Relaxed crystal structures

KF3 (I41/amd), relaxed in r2SCAN:
{"group": "I4_1/amd", "origin": 1, "cell": {"a": 5.493, "c": 8.516}, "sites": [["F", "4a", 0, 0, 0], ["K", "4b", 0, 0, 0.5], ["F", "8e", 0, 0, 0.2003]]}
